Relaxed structures: GaAs/In0.75Ga0.25As0.3125P0.6875 on GaAs(001)

Each layer is strained to the substrate's lattice, and an alloy is one quasirandom cell.

A superlattice of the two layers (As33Ga30In18P15), relaxed in r2SCAN:
96
Lattice="7.9917 0 0 0 7.9917 0 0 0 35.0285" pbc="T T T"
Ga 0.016 0.006 0.72
Ga 0.007 3.986 0.74
Ga 3.99 4.016 0.702
Ga 3.979 7.96 0.68
As 2.008 4.009 2.135
As 5.985 4.007 2.12
As 2.008 7.976 2.129
As 5.984 7.977 2.097
Ga 2.008 1.996 3.523
Ga 5.984 1.992 3.509
Ga 2 5.994 3.546
Ga 5.993 5.997 3.53
As 3.999 1.996 4.939
As 7.989 1.995 4.921
As 4.001 5.995 4.945
As 7.989 5.995 4.941
Ga -0.001 0.003 6.342
Ga 3.998 0 6.349
Ga 3.999 3.995 6.348
Ga 7.99 3.992 6.341
As 1.998 0.001 7.751
As 5.996 0.001 7.753
As 1.998 3.996 7.753
As 5.996 3.996 7.755
Ga 1.999 1.997 9.159
Ga 5.995 1.997 9.158
Ga 1.999 5.996 9.163
Ga 5.995 5.996 9.162
As -0.001 1.997 10.564
As 3.998 1.996 10.567
As -0.001 5.998 10.573
As 3.998 5.999 10.578
Ga 4.001 0.008 11.99
Ga 7.988 0.006 11.982
Ga 0.001 3.993 11.97
Ga 3.997 3.991 11.976
As 1.993 0.013 13.389
As 6.001 0.013 13.411
As 1.995 3.987 13.375
As 5.999 3.99 13.38
Ga 1.989 2.006 14.813
Ga 6.006 2.018 14.83
Ga 1.995 5.99 14.769
Ga 6 5.982 14.791
As 0.011 2.033 16.249
As 3.988 2.023 16.204
As 0.013 5.967 16.177
As 3.986 5.98 16.155
In 3.95 4.025 17.849
In 0.009 7.961 17.811
In 3.989 7.976 17.784
In 0.052 4.04 17.919
As 2.013 7.93 19.437
As 5.982 7.909 19.412
P 2.038 4.078 19.495
As 5.962 4.075 19.464
Ga 2.066 5.985 20.881
Ga 5.927 6.015 20.911
In 2.028 2.022 20.984
In 5.973 1.972 20.968
As 0.004 5.994 22.215
P 3.994 6.083 22.305
P 4.017 1.898 22.541
P 7.981 2.006 22.45
Ga 4.01 7.924 23.847
In 7.962 4.033 23.907
In 4.018 4.06 23.851
In 7.972 7.962 23.901
P 2.113 7.959 25.248
P 2.012 4.008 25.348
P 5.877 7.873 25.345
P 5.971 4.108 25.444
In 2.065 1.963 26.794
In 5.932 1.977 26.807
In 2.013 6.013 26.838
Ga 5.958 6.007 26.828
P 7.884 6.013 28.212
P 4.089 5.991 28.265
As 0.01 1.989 28.367
P 3.991 2.005 28.402
In 4.017 7.948 29.843
In 3.981 4.045 29.871
In 0.017 4.102 29.874
In 7.964 7.895 29.881
P 2.005 4.114 31.444
As 5.99 4.09 31.492
As 2.01 7.879 31.466
As 5.975 7.896 31.518
In 1.994 2.046 32.909
Ga 2.051 5.944 32.926
In 6 2.004 33.007
Ga 5.939 5.985 32.99
As 0.014 5.981 34.329
P 3.98 5.974 34.342
P 0.028 2.005 34.493
P 3.97 2.004 34.481
